Relaxed structures from a DFT study of Zn on Si's site in Si (Fd-3m)

They can include metastable forms and reference structures, such as a clean host or a free molecule. Learned potentials proposed many of the starting structures, and made any amorphous part.

A periodic cell (Si215Zn, net moment 2 μB), relaxed in HSE06:
216
Lattice="16.3327 0 0 0 0 16.3327 0 -16.3327 0" pbc="T T T"
Si 0.68 -15.651 0.677
Si 6.128 -15.654 0.677
Si 11.569 -15.653 0.681
Si 3.406 -12.928 0.673
Si 8.85 -12.93 0.679
Si 14.292 -12.931 0.677
Si 0.682 -10.204 0.673
Si 6.127 -10.208 0.679
Si 11.57 -10.211 0.681
Si 3.403 -7.484 0.679
Si 8.847 -7.487 0.682
Si 14.289 -7.483 0.677
Si 0.68 -4.761 0.679
Si 6.123 -4.763 0.682
Si 11.567 -4.766 0.686
Si 3.4 -2.04 0.681
Si 8.845 -2.043 0.686
Si 14.29 -2.041 0.681
Si 4.775 -14.285 2.03
Si 10.209 -14.294 2.042
Si 15.655 -14.289 2.039
Si 2.048 -11.563 2.031
Si 7.491 -11.567 2.039
Si 12.935 -11.571 2.043
Si 4.766 -8.844 2.039
Si 10.212 -8.848 2.042
Si 15.658 -8.835 2.03
Si 2.043 -6.119 2.039
Si 7.487 -6.124 2.042
Si 12.931 -6.125 2.045
Si 4.763 -3.399 2.042
Si 10.208 -3.402 2.046
Si 15.65 -3.402 2.042
Si 2.039 -0.676 2.043
Si 7.486 -0.679 2.045
Si 12.93 -0.68 2.043
Si 8.85 -15.653 3.406
Si 3.421 -15.649 3.384
Si 14.294 -15.649 3.401
Si 0.688 -12.922 3.388
Si 6.132 -12.928 3.399
Si 11.572 -12.931 3.405
Si 3.406 -10.204 3.399
Si 8.852 -10.208 3.403
Si 14.294 -10.189 3.384
Si 0.682 -7.479 3.399
Si 6.127 -7.484 3.402
Si 11.57 -7.487 3.405
Si 3.402 -4.759 3.403
Si 8.847 -4.763 3.405
Si 14.29 -4.76 3.406
Si 0.679 -2.038 3.405
Si 6.124 -2.04 3.405
Si 11.571 -2.04 3.407
Si 2.069 -14.276 4.736
Si 15.668 -11.542 4.737
Si 7.488 -14.29 4.763
Si 12.939 -14.297 4.774
Si 4.774 -11.563 4.757
Si 10.212 -11.573 4.767
Si 2.048 -8.837 4.757
Si 7.491 -8.845 4.762
Si 12.935 -8.849 4.766
Si 4.766 -6.119 4.762
Si 10.211 -6.124 4.765
Si 15.653 -6.122 4.763
Si 2.038 -3.398 4.767
Si 7.487 -3.4 4.765
Si 12.933 -3.397 4.77
Si 4.762 -0.676 4.766
Si 10.214 -0.677 4.77
Si 15.646 -0.671 4.774
Si 6.128 -15.651 6.125
Si 11.58 -15.659 6.142
Si 0.74 -15.649 6.065
Si 3.418 -12.922 6.117
Si 8.849 -12.933 6.128
Si 14.294 -12.87 6.065
Si 0.688 -10.193 6.117
Si 6.132 -10.204 6.123
Si 11.572 -10.21 6.126
Si 3.406 -7.479 6.123
Si 8.85 -7.485 6.125
Si 14.292 -7.483 6.125
Si 0.678 -4.761 6.128
Si 6.126 -4.761 6.125
Si 11.569 -4.762 6.128
Si 3.4 -2.038 6.126
Si 8.849 -2.042 6.128
Si 14.284 -2.031 6.142
Si 4.767 -14.289 7.483
Si 10.21 -14.294 7.489
Zn 15.6 -14.343 7.538
Si 7.488 -11.569 7.485
Si 12.939 -11.579 7.492
Si 2.069 -11.542 7.47
Si 4.775 -8.835 7.48
Si 10.209 -8.848 7.488
Si 15.655 -8.844 7.483
Si 2.042 -6.122 7.485
Si 7.483 -6.127 7.486
Si 12.93 -6.124 7.487
Si 4.763 -3.402 7.488
Si 10.192 -3.418 7.49
Si 15.649 -3.401 7.489
Si 2.031 -0.671 7.492
Si 7.486 -0.681 7.487
Si 12.907 -0.704 7.523
Si 3.404 -15.649 8.844
Si 0.74 -12.87 8.844
Si 6.128 -12.931 8.846
Si 3.421 -10.189 8.844
Si 8.85 -10.212 8.848
Si 14.294 -10.206 8.844
Si 0.68 -7.483 8.846
Si 6.128 -7.483 8.848
Si 11.569 -7.487 8.848
Si 3.399 -4.76 8.848
Si 6.124 -2.041 8.848
Si 8.848 -15.656 8.85
Si 14.252 -15.691 8.886
Si 11.579 -12.948 8.853
Si 8.837 -4.774 8.851
Si 14.288 -4.763 8.85
Si 11.544 -2.067 8.854
Si 0.663 -2.031 8.853
Si 2.031 -14.297 10.199
Si 7.486 -14.293 10.208
Si 12.907 -14.328 10.231
Si 4.762 -11.571 10.203
Si 10.214 -11.576 10.204
Si 15.646 -11.579 10.199
Si 7.486 -8.85 10.207
Si 2.039 -8.849 10.203
Si 12.93 -8.849 10.208
Si 4.76 -6.125 10.207
Si 10.204 -6.13 10.21
Si 15.651 -6.124 10.208
Si 2.035 -3.397 10.204
Si 7.48 -3.407 10.21
Si 12.922 -3.41 10.216
Si 4.762 -0.68 10.208
Si 10.2 -0.688 10.216
Si 15.615 -0.704 10.231
Si 0.663 -15.659 11.558
Si 6.124 -15.653 11.569
Si 11.544 -15.659 11.594
Si 3.4 -12.931 11.566
Si 8.849 -12.933 11.569
Si 14.284 -12.948 11.558
Si 0.679 -10.21 11.566
Si 6.124 -10.211 11.568
Si 11.571 -10.213 11.567
Si 3.4 -7.487 11.568
Si 8.845 -7.491 11.571
Si 14.29 -7.487 11.569
Si 0.677 -4.762 11.569
Si 6.119 -4.766 11.571
Si 11.564 -4.771 11.574
Si 14.284 -2.067 11.594
Si 3.398 -2.04 11.567
Si 8.839 -2.047 11.574
Si 4.763 -14.294 12.929
Si 10.192 -14.296 12.946
Si 15.649 -14.294 12.928
Si 2.038 -11.573 12.925
Si 7.487 -11.571 12.927
Si 12.933 -11.576 12.924
Si 10.208 -8.852 12.929
Si 4.763 -8.848 12.926
Si 15.65 -8.848 12.929
Si 2.04 -6.124 12.927
Si 7.484 -6.127 12.93
Si 12.927 -6.13 12.934
Si 4.759 -3.402 12.929
Si 10.204 -3.406 12.933
Si 15.647 -3.418 12.945
Si 2.035 -0.677 12.924
Si 7.48 -0.683 12.934
Si 12.922 -0.688 12.937
Si 3.399 -15.653 14.288
Si 8.837 -15.656 14.301
Si 14.288 -15.656 14.29
Si 0.678 -12.933 14.288
Si 6.126 -12.93 14.288
Si 11.569 -12.933 14.289
Si 3.402 -10.208 14.286
Si 8.847 -10.211 14.291
Si 14.29 -10.212 14.288
Si 0.68 -7.485 14.288
Si 6.123 -7.487 14.291
Si 11.567 -7.491 14.293
Si 3.4 -4.763 14.291
Si 8.844 -4.767 14.294
Si 14.287 -4.774 14.301
Si 0.677 -2.042 14.289
Si 6.119 -2.044 14.293
Si 11.564 -2.047 14.299
Si 2.042 -14.29 15.649
Si 4.766 -11.567 15.646
Si 15.653 -11.569 15.649
Si 2.043 -8.845 15.646
Si 7.483 -14.291 15.654
Si 12.93 -14.293 15.651
Si 10.211 -11.571 15.651
Si 12.931 -8.85 15.652
Si 7.487 -8.848 15.651
Si 4.763 -6.124 15.651
Si 10.208 -6.127 15.654
Si 15.652 -6.127 15.654
Si 2.04 -3.4 15.651
Si 7.484 -3.403 15.654
Si 12.927 -3.407 15.657
Si 4.76 -0.679 15.652
Si 10.204 -0.683 15.657
Si 15.651 -0.681 15.651

A periodic cell (Si215Zn, charge -2), relaxed in HSE06:
216
Lattice="16.3327 0 0 0 0 16.3327 0 -16.3327 0" pbc="T T T"
Si 0.679 -15.654 0.676
Si 6.13 -15.652 0.685
Si 11.571 -15.652 0.678
Si 3.401 -12.932 0.68
Si 8.848 -12.931 0.679
Si 14.291 -12.932 0.678
Si 0.68 -10.203 0.686
Si 6.124 -10.209 0.68
Si 11.57 -10.209 0.679
Si 3.402 -7.484 0.679
Si 8.848 -7.485 0.68
Si 14.291 -7.491 0.685
Si 0.681 -4.762 0.678
Si 6.123 -4.763 0.679
Si 11.571 -4.762 0.68
Si 3.401 -2.042 0.678
Si 8.842 -2.041 0.685
Si 14.293 -2.04 0.676
Si 4.762 -14.292 2.043
Si 10.21 -14.292 2.041
Si 15.652 -14.293 2.042
Si 2.041 -11.571 2.043
Si 7.486 -11.57 2.042
Si 12.931 -11.571 2.041
Si 4.762 -8.847 2.042
Si 10.209 -8.847 2.042
Si 15.652 -8.847 2.042
Si 2.041 -6.123 2.041
Si 7.486 -6.124 2.042
Si 12.931 -6.123 2.043
Si 4.762 -3.402 2.041
Si 10.21 -3.402 2.043
Si 15.652 -3.401 2.042
Si 2.039 -0.68 2.042
Si 7.486 -0.681 2.042
Si 12.932 -0.681 2.042
Si 3.401 -15.652 3.405
Si 8.842 -15.652 3.398
Si 14.293 -15.654 3.408
Si 0.681 -12.932 3.405
Si 6.123 -12.931 3.404
Si 11.571 -12.932 3.404
Si 3.402 -10.209 3.404
Si 8.848 -10.209 3.404
Si 14.291 -10.203 3.398
Si 0.68 -7.491 3.398
Si 6.124 -7.485 3.404
Si 11.57 -7.484 3.404
Si 3.401 -4.762 3.404
Si 8.848 -4.763 3.404
Si 14.291 -4.762 3.405
Si 0.679 -2.04 3.408
Si 6.13 -2.041 3.398
Si 11.571 -2.042 3.405
Si 2.032 -14.3 4.774
Si 7.485 -14.292 4.766
Si 12.93 -14.291 4.768
Si 4.76 -11.572 4.767
Si 10.209 -11.57 4.765
Si 15.649 -11.56 4.755
Si 2.041 -8.848 4.766
Si 7.486 -8.847 4.765
Si 12.931 -8.846 4.765
Si 4.762 -6.123 4.765
Si 10.211 -6.121 4.767
Si 15.655 -6.134 4.755
Si 2.042 -3.403 4.768
Si 7.487 -3.402 4.765
Si 12.939 -3.394 4.774
Si 4.773 -0.684 4.755
Si 10.199 -0.677 4.755
Si 15.652 -0.681 4.776
Si 0.677 -15.656 6.148
Si 6.122 -15.652 6.127
Si 11.56 -15.663 6.116
Si 3.398 -12.934 6.129
Si 8.848 -12.932 6.127
Si 14.301 -12.921 6.115
Si 0.681 -10.211 6.127
Si 6.123 -10.209 6.126
Si 11.571 -10.209 6.127
Si 3.401 -7.485 6.127
Si 8.848 -7.484 6.126
Si 14.291 -7.483 6.127
Si 0.67 -4.773 6.116
Si 6.124 -4.762 6.127
Si 11.573 -4.759 6.129
Si 3.412 -2.031 6.115
Si 8.849 -2.042 6.127
Si 14.295 -2.038 6.148
Si 4.754 -14.3 7.495
Si 10.212 -14.291 7.486
Si 15.618 -14.293 7.488
Si 2.032 -11.579 7.495
Si 7.485 -11.571 7.486
Si 12.93 -11.573 7.486
Si 4.762 -8.848 7.486
Si 10.21 -8.846 7.487
Si 15.652 -8.847 7.488
Si 2.042 -6.12 7.486
Si 7.487 -6.123 7.487
Si 12.939 -6.115 7.495
Si 4.759 -3.403 7.486
Si 10.218 -3.394 7.495
Si 15.686 -3.401 7.488
Si 2.04 -0.715 7.488
Si 7.486 -0.68 7.488
Si 12.932 -0.647 7.488
Si 8.852 -15.654 8.849
Si 6.122 -12.932 8.847
Si 3.401 -10.211 8.847
Si 8.842 -10.203 8.847
Si 14.293 -10.213 8.849
Si 0.679 -7.481 8.849
Si 6.13 -7.491 8.847
Si 11.571 -7.483 8.847
Si 8.849 -4.762 8.847
Si 6.12 -2.04 8.849
Si 3.38 -15.656 8.851
Si 14.294 -15.655 8.85
Si 0.677 -12.953 8.851
Si 11.56 -12.921 8.857
Si 3.412 -4.773 8.857
Si 14.295 -4.741 8.851
Si 0.677 -2.039 8.85
Si 11.592 -2.038 8.851
Si 2.04 -14.293 10.242
Si 7.486 -14.293 10.208
Si 12.932 -14.293 10.174
Si 4.773 -11.56 10.211
Si 10.199 -11.56 10.205
Si 15.652 -11.581 10.208
Si 2.039 -8.847 10.208
Si 7.486 -8.847 10.208
Si 12.932 -8.847 10.208
Si 4.773 -6.134 10.205
Si 10.199 -6.134 10.211
Si 15.652 -6.113 10.208
Si 2.04 -3.401 10.174
Si 7.486 -3.401 10.208
Si 12.932 -3.4 10.242
Si 4.752 -0.681 10.208
Si 10.22 -0.681 10.208
Zn 15.653 -0.68 10.208
Si 0.677 -15.655 11.566
Si 6.12 -15.654 11.567
Si 11.592 -15.656 11.565
Si 14.295 -12.953 11.565
Si 3.412 -12.921 11.559
Si 8.849 -12.932 11.569
Si 0.679 -10.213 11.567
Si 6.13 -10.203 11.569
Si 11.571 -10.211 11.569
Si 3.401 -7.483 11.569
Si 8.842 -7.491 11.569
Si 14.293 -7.481 11.567
Si 6.122 -4.762 11.569
Si 11.56 -4.773 11.559
Si 0.677 -4.741 11.565
Si 3.38 -2.038 11.565
Si 8.852 -2.04 11.567
Si 14.295 -2.038 11.565
Si 4.759 -14.291 12.93
Si 10.218 -14.3 12.921
Si 15.686 -14.293 12.928
Si 2.042 -11.573 12.93
Si 7.487 -11.571 12.93
Si 12.939 -11.579 12.921
Si 4.762 -8.846 12.93
Si 10.21 -8.848 12.93
Si 15.652 -8.847 12.928
Si 2.032 -6.115 12.921
Si 7.485 -6.123 12.93
Si 12.93 -6.12 12.93
Si 4.754 -3.394 12.921
Si 10.212 -3.403 12.93
Si 15.618 -3.4 12.928
Si 7.486 -0.681 12.928
Si 12.932 -0.715 12.928
Si 2.04 -0.647 12.928
Si 3.412 -15.662 14.3
Si 8.849 -15.652 14.289
Si 14.295 -15.656 14.268
Si 0.67 -12.921 14.3
Si 6.124 -12.932 14.289
Si 11.573 -12.934 14.287
Si 3.401 -10.209 14.289
Si 8.848 -10.209 14.29
Si 14.291 -10.211 14.289
Si 0.681 -7.483 14.289
Si 6.123 -7.484 14.29
Si 11.571 -7.485 14.289
Si 3.398 -4.759 14.287
Si 8.848 -4.762 14.289
Si 14.301 -4.773 14.3
Si 0.677 -2.038 14.268
Si 6.122 -2.042 14.289
Si 11.56 -2.031 14.3
Si 2.042 -14.291 15.648
Si 12.939 -14.3 15.643
Si 10.211 -11.572 15.649
Si 4.76 -6.121 15.649
Si 2.032 -3.394 15.643
Si 12.93 -3.403 15.648
Si 15.652 -0.681 15.64
Si 7.487 -14.292 15.651
Si 4.762 -11.57 15.651
Si 15.655 -11.56 15.661
Si 2.041 -8.846 15.651
Si 7.486 -8.847 15.651
Si 12.931 -8.848 15.651
Si 10.209 -6.123 15.651
Si 15.649 -6.134 15.661
Si 7.485 -3.402 15.651
Si 4.773 -0.677 15.661
Si 10.199 -0.684 15.661

A periodic cell (Si215Zn, charge -1, net moment 1 μB), relaxed in HSE06:
216
Lattice="16.3327 0 0 0 0 16.3327 0 -16.3327 0" pbc="T T T"
Si 6.122 -15.651 0.683
Si 11.567 -15.652 0.678
Si 0.676 -15.648 0.68
Si 3.402 -12.927 0.679
Si 8.842 -12.929 0.671
Si 14.289 -12.929 0.679
Si 0.68 -10.206 0.678
Si 6.124 -10.206 0.681
Si 11.57 -10.209 0.676
Si 3.401 -7.483 0.683
Si 8.847 -7.486 0.68
Si 14.29 -7.481 0.671
Si 0.679 -4.762 0.683
Si 6.122 -4.761 0.683
Si 11.567 -4.763 0.681
Si 3.398 -2.037 0.688
Si 8.844 -2.041 0.683
Si 14.288 -2.041 0.679
Si 4.763 -14.286 2.042
Si 10.194 -14.29 2.027
Si 15.65 -14.289 2.044
Si 2.04 -11.568 2.041
Si 7.487 -11.568 2.039
Si 12.927 -11.567 2.04
Si 4.762 -8.846 2.043
Si 10.209 -8.848 2.039
Si 15.65 -8.833 2.027
Si 2.04 -6.121 2.046
Si 7.484 -6.123 2.042
Si 12.928 -6.126 2.039
Si 4.759 -3.399 2.046
Si 10.206 -3.401 2.043
Si 15.647 -3.402 2.042
Si 7.482 -0.679 2.046
Si 12.929 -0.679 2.041
Si 2.034 -0.673 2.05
Si 8.847 -15.652 3.403
Si 3.398 -15.641 3.407
Si 14.276 -15.641 3.404
Si 0.669 -12.915 3.404
Si 6.127 -12.927 3.403
Si 11.549 -12.934 3.381
Si 3.401 -10.207 3.404
Si 8.847 -10.207 3.402
Si 14.295 -10.188 3.381
Si 0.68 -7.487 3.403
Si 6.122 -7.483 3.404
Si 11.568 -7.486 3.402
Si 3.397 -4.757 3.408
Si 8.844 -4.761 3.404
Si 14.288 -4.766 3.403
Si 0.67 -2.037 3.407
Si 6.117 -2.037 3.408
Si 11.568 -2.04 3.404
Si 12.91 -14.265 4.746
Si 15.626 -11.549 4.746
Si 2.034 -14.27 4.771
Si 7.487 -14.29 4.764
Si 4.765 -11.568 4.765
Si 10.209 -11.568 4.76
Si 2.036 -8.852 4.769
Si 7.485 -8.845 4.762
Si 12.928 -8.848 4.76
Si 4.759 -6.121 4.765
Si 10.206 -6.124 4.762
Si 15.651 -6.126 4.764
Si 2.033 -3.394 4.772
Si 7.482 -3.399 4.765
Si 12.929 -3.404 4.765
Si 4.755 -0.673 4.772
Si 10.213 -0.675 4.769
Si 15.631 -0.673 4.772
Si 0.714 -15.686 6.091
Si 11.583 -15.652 6.125
Si 6.125 -15.648 6.129
Si 3.402 -12.915 6.137
Si 8.852 -12.931 6.125
Si 14.299 -12.939 6.067
Si 0.68 -10.223 6.125
Si 6.127 -10.206 6.125
Si 11.569 -10.208 6.127
Si 3.402 -7.487 6.125
Si 8.844 -7.483 6.124
Si 14.292 -7.491 6.125
Si 0.676 -4.764 6.129
Si 6.122 -4.762 6.126
Si 11.567 -4.766 6.125
Si 3.398 -2.037 6.136
Si 8.848 -2.041 6.125
Si 14.276 -2.04 6.137
Si 12.947 -11.587 7.448
Si 4.761 -14.289 7.488
Si 10.216 -14.294 7.483
Zn 15.596 -14.235 7.542
Si 7.489 -11.57 7.485
Si 2.06 -11.549 7.512
Si 15.655 -8.856 7.483
Si 4.778 -8.833 7.487
Si 10.206 -8.845 7.481
Si 2.041 -6.126 7.487
Si 7.484 -6.123 7.486
Si 12.931 -6.128 7.485
Si 4.763 -3.402 7.491
Si 10.194 -3.417 7.487
Si 15.65 -3.4 7.488
Si 2.034 -0.673 7.507
Si 7.487 -0.68 7.487
Si 12.91 -0.699 7.513
Si 8.852 -15.652 8.846
Si 14.299 -15.71 8.839
Si 0.739 -12.939 8.839
Si 6.126 -12.929 8.849
Si 11.598 -12.943 8.834
Si 3.424 -10.188 8.843
Si 8.855 -10.213 8.845
Si 14.304 -10.238 8.834
Si 0.68 -7.491 8.846
Si 6.134 -7.481 8.848
Si 11.574 -7.494 8.845
Si 3.402 -4.766 8.85
Si 8.842 -4.773 8.848
Si 14.289 -4.765 8.849
Si 11.549 -2.063 8.843
Si 6.127 -2.041 8.85
Si 3.401 -15.641 8.862
Si 0.669 -2.04 8.862
Si 2.06 -14.265 10.228
Si 7.489 -14.292 10.207
Si 12.947 -14.329 10.191
Si 4.765 -11.567 10.211
Si 10.225 -11.582 10.195
Si 15.69 -11.587 10.19
Si 7.492 -8.851 10.206
Si 12.943 -8.865 10.195
Si 2.045 -8.848 10.209
Si 4.766 -6.126 10.21
Si 10.212 -6.132 10.206
Si 15.653 -6.128 10.207
Si 2.04 -3.404 10.209
Si 7.487 -3.405 10.21
Si 12.927 -3.404 10.211
Si 4.765 -0.679 10.209
Si 10.209 -0.684 10.21
Si 15.625 -0.699 10.228
Si 14.304 -12.943 11.54
Si 0.68 -15.652 11.554
Si 6.127 -15.652 11.571
Si 11.569 -15.65 11.569
Si 3.424 -12.934 11.589
Si 8.855 -12.932 11.564
Si 0.678 -10.208 11.569
Si 6.13 -10.209 11.568
Si 11.577 -10.216 11.561
Si 3.403 -7.486 11.57
Si 8.85 -7.49 11.568
Si 14.293 -7.494 11.564
Si 0.68 -4.766 11.571
Si 6.124 -4.763 11.571
Si 11.57 -4.769 11.568
Si 14.294 -2.063 11.589
Si 3.401 -2.04 11.57
Si 8.846 -2.042 11.571
Si 4.778 -14.29 12.944
Si 10.206 -14.297 12.932
Si 15.655 -14.294 12.921
Si 2.045 -11.568 12.929
Si 7.492 -11.571 12.926
Si 12.943 -11.582 12.913
Si 10.214 -8.853 12.924
Si 4.766 -8.848 12.929
Si 15.657 -8.845 12.932
Si 2.043 -6.124 12.932
Si 7.487 -6.127 12.929
Si 12.932 -6.132 12.926
Si 4.762 -3.401 12.932
Si 10.209 -3.405 12.929
Si 15.65 -3.417 12.944
Si 2.036 -0.675 12.925
Si 7.485 -0.682 12.932
Si 12.928 -0.684 12.929
Si 3.402 -15.652 14.29
Si 8.844 -15.653 14.294
Si 14.292 -15.652 14.286
Si 0.68 -12.931 14.286
Si 6.134 -12.929 14.296
Si 11.574 -12.932 14.283
Si 3.403 -10.207 14.291
Si 8.85 -10.209 14.287
Si 14.293 -10.213 14.283
Si 0.681 -7.483 14.294
Si 6.125 -7.486 14.291
Si 11.57 -7.49 14.287
Si 3.401 -4.761 14.294
Si 8.847 -4.764 14.291
Si 14.29 -4.773 14.296
Si 0.68 -2.041 14.29
Si 6.122 -2.041 14.294
Si 11.567 -2.042 14.291
Si 12.931 -14.292 15.649
Si 10.212 -11.571 15.646
Si 15.653 -11.57 15.649
Si 12.932 -8.851 15.646
Si 2.041 -14.29 15.651
Si 7.484 -14.291 15.654
Si 4.766 -11.568 15.651
Si 2.043 -8.845 15.653
Si 7.488 -8.848 15.65
Si 4.763 -6.123 15.654
Si 10.209 -6.127 15.65
Si 15.652 -6.123 15.654
Si 2.04 -3.398 15.656
Si 7.484 -3.402 15.654
Si 12.928 -3.405 15.651
Si 4.759 -0.679 15.656
Si 10.206 -0.682 15.653
Si 15.651 -0.68 15.651

A periodic cell (Si215Zn, charge -1, net moment 1 μB), relaxed in HSE06:
216
Lattice="16.3327 0 0 0 0 16.3327 0 -16.3327 0" pbc="T T T"
Si 0.682 -15.654 0.679
Si 6.13 -15.654 0.671
Si 11.57 -15.655 0.679
Si 3.405 -12.931 0.678
Si 8.849 -12.932 0.683
Si 14.295 -12.934 0.681
Si 0.684 -10.209 0.679
Si 6.128 -10.209 0.684
Si 11.574 -10.213 0.688
Si 3.405 -7.487 0.681
Si 8.85 -7.489 0.683
Si 14.293 -7.488 0.683
Si 0.682 -4.769 0.671
Si 6.125 -4.764 0.68
Si 11.57 -4.767 0.684
Si 3.402 -2.041 0.676
Si 8.847 -2.044 0.681
Si 14.292 -2.044 0.678
Si 4.778 -14.293 2.027
Si 10.209 -14.296 2.042
Si 15.655 -14.294 2.044
Si 2.042 -11.571 2.041
Si 7.49 -11.571 2.046
Si 10.212 -8.851 2.046
Si 4.765 -8.849 2.044
Si 15.657 -8.848 2.042
Si 2.043 -6.124 2.039
Si 7.487 -6.126 2.042
Si 12.932 -6.129 2.046
Si 4.763 -3.402 2.039
Si 10.21 -3.404 2.044
Si 15.654 -3.417 2.027
Si 2.044 -0.683 2.04
Si 7.485 -0.682 2.039
Si 12.932 -0.682 2.041
Si 12.938 -11.577 2.05
Si 8.845 -15.655 3.403
Si 14.303 -15.667 3.404
Si 3.423 -15.649 3.382
Si 0.695 -12.942 3.404
Si 6.124 -12.93 3.403
Si 11.574 -12.941 3.407
Si 3.403 -10.21 3.405
Si 8.854 -10.213 3.408
Si 14.302 -10.213 3.407
Si 0.684 -7.484 3.403
Si 6.128 -7.489 3.404
Si 11.574 -7.493 3.408
Si 3.404 -4.764 3.402
Si 8.85 -4.767 3.404
Si 14.291 -4.763 3.403
Si 0.677 -2.062 3.382
Si 6.125 -2.043 3.402
Si 11.571 -2.042 3.405
Si 2.062 -14.318 4.746
Si 15.679 -0.701 4.746
Si 7.485 -14.293 4.765
Si 12.938 -14.313 4.772
Si 4.759 -11.575 4.769
Si 10.217 -11.577 4.772
Si 15.674 -11.577 4.772
Si 7.49 -8.851 4.766
Si 12.938 -8.856 4.772
Si 2.042 -8.846 4.766
Si 4.766 -6.126 4.762
Si 10.212 -6.129 4.766
Si 15.653 -6.124 4.765
Si 2.043 -3.402 4.76
Si 7.487 -3.405 4.762
Si 12.935 -3.398 4.769
Si 4.763 -0.682 4.76
Si 10.207 -0.681 4.766
Si 6.12 -15.652 6.125
Si 11.57 -15.667 6.137
Si 0.672 -15.644 6.067
Si 3.388 -12.931 6.126
Si 8.847 -12.934 6.129
Si 14.258 -12.897 6.091
Si 0.695 -10.209 6.137
Si 6.124 -10.209 6.125
Si 11.574 -10.213 6.136
Si 3.405 -7.483 6.126
Si 8.849 -7.488 6.126
Si 14.295 -7.486 6.129
Si 0.68 -4.759 6.125
Si 6.128 -4.767 6.125
Si 11.57 -4.763 6.125
Si 3.403 -2.042 6.128
Si 8.844 -2.044 6.126
Si 14.292 -2.027 6.126
Si 2.024 -0.663 7.448
Si 4.755 -14.289 7.483
Si 10.21 -14.294 7.489
Zn 15.709 -14.348 7.542
Si 2.062 -11.551 7.513
Si 7.485 -11.57 7.487
Si 12.938 -11.577 7.507
Si 4.778 -8.833 7.488
Si 10.209 -8.848 7.491
Si 15.655 -8.85 7.489
Si 2.041 -6.122 7.485
Si 7.488 -6.127 7.486
Si 12.931 -6.124 7.487
Si 4.766 -3.405 7.481
Si 10.194 -3.417 7.488
Si 15.65 -3.394 7.483
Si 7.483 -0.68 7.485
Si 12.912 -0.701 7.513
Si 8.846 -15.654 8.849
Si 3.373 -15.64 8.835
Si 14.233 -15.644 8.839
Si 0.673 -12.873 8.839
Si 6.12 -12.931 8.846
Si 3.423 -10.187 8.844
Si 0.682 -7.485 8.849
Si 6.13 -7.477 8.849
Si 3.398 -4.756 8.846
Si 8.838 -4.769 8.849
Si 14.291 -4.759 8.846
Si 11.548 -2.062 8.844
Si 0.668 -2.012 8.835
Si 6.116 -2.037 8.846
Si 11.57 -12.942 8.862
Si 8.845 -10.209 8.85
Si 14.303 -10.209 8.862
Si 11.57 -7.484 8.85
Si 2.025 -14.254 10.191
Si 7.483 -14.29 10.207
Si 12.912 -14.318 10.228
Si 4.763 -11.566 10.21
Si 10.207 -11.571 10.209
Si 15.679 -11.551 10.228
Si 2.044 -8.846 10.211
Si 7.485 -8.845 10.21
Si 12.932 -8.846 10.209
Si 4.76 -6.118 10.207
Si 10.206 -6.124 10.21
Si 15.651 -6.122 10.207
Si 2.029 -3.385 10.195
Si 7.479 -3.399 10.207
Si 12.927 -3.402 10.21
Si 4.746 -0.668 10.195
Si 10.206 -0.683 10.211
Si 15.614 -0.664 10.191
Si 0.668 -15.64 11.54
Si 6.116 -15.651 11.564
Si 11.548 -15.649 11.59
Si 3.403 -12.933 11.569
Si 8.844 -12.931 11.572
Si 14.292 -12.931 11.555
Si 0.677 -10.187 11.59
Si 6.125 -10.208 11.571
Si 11.571 -10.21 11.57
Si 3.402 -7.481 11.568
Si 8.847 -7.487 11.572
Si 14.292 -7.484 11.572
Si 0.679 -4.756 11.564
Si 6.121 -4.76 11.569
Si 11.569 -4.764 11.571
Si 3.395 -2.034 11.561
Si 8.842 -2.041 11.568
Si 14.294 -2.042 11.569
Si 4.766 -14.286 12.932
Si 10.194 -14.293 12.944
Si 15.65 -14.289 12.922
Si 2.043 -11.566 12.929
Si 7.487 -11.568 12.932
Si 12.935 -11.575 12.925
Si 4.763 -8.845 12.93
Si 10.21 -8.849 12.932
Si 15.654 -8.833 12.944
Si 2.04 -6.118 12.927
Si 7.484 -6.123 12.93
Si 12.929 -6.126 12.932
Si 4.758 -3.397 12.924
Si 10.206 -3.402 12.93
Si 15.647 -3.405 12.932
Si 2.029 -0.668 12.913
Si 7.479 -0.679 12.927
Si 12.927 -0.682 12.929
Si 3.398 -15.651 14.283
Si 8.838 -15.654 14.296
Si 14.291 -15.652 14.286
Si 0.68 -12.93 14.286
Si 6.128 -12.93 14.294
Si 11.569 -12.93 14.291
Si 3.404 -10.208 14.292
Si 8.85 -10.209 14.295
Si 14.291 -10.209 14.291
Si 0.682 -7.477 14.296
Si 6.125 -7.486 14.292
Si 11.57 -7.489 14.295
Si 3.402 -4.76 14.288
Si 8.847 -4.764 14.292
Si 14.291 -4.767 14.294
Si 0.679 -2.037 14.283
Si 6.121 -2.041 14.288
Si 11.568 -2.043 14.292
Si 2.041 -14.29 15.65
Si 2.04 -3.399 15.646
Si 4.76 -0.679 15.646
Si 15.651 -0.68 15.65
Si 7.488 -14.291 15.654
Si 12.931 -14.293 15.651
Si 4.766 -11.568 15.653
Si 10.212 -11.571 15.656
Si 15.653 -11.57 15.651
Si 12.932 -8.851 15.656
Si 2.043 -8.845 15.651
Si 7.487 -8.848 15.654
Si 4.763 -6.123 15.651
Si 10.209 -6.126 15.654
Si 15.652 -6.127 15.654
Si 7.484 -3.402 15.651
Si 12.929 -3.405 15.653
Si 10.206 -0.682 15.651
